Relaxed surfaces of MgZrBi (P4/nmm)

Miller indices refer to the conventional cell with roughly a = 4.4 Å, c = 7.5 Å. A slab's termination, or an adsorbate's site, needn't be the most stable one. Unless it was free, the lattice is the bulk crystal's, which may come from another functional.

A (001) slab (4 Bi, 4 Mg and 4 Zr atoms), relaxed in PBEsol:
12
Lattice="4.3738 0 0 0 4.3738 0 0 0 27.1139" pbc="T T F"
Bi 3.28 3.28 7.488
Mg 1.093 1.093 7.599
Zr 3.28 1.093 9.817
Zr 1.093 3.28 9.817
Bi 1.093 1.093 12.026
Mg 3.28 3.28 12.123
Mg 1.093 1.093 14.991
Bi 3.28 3.28 15.088
Zr 3.28 1.093 17.297
Zr 1.093 3.28 17.297
Mg 3.28 3.28 19.514
Bi 1.093 1.093 19.625
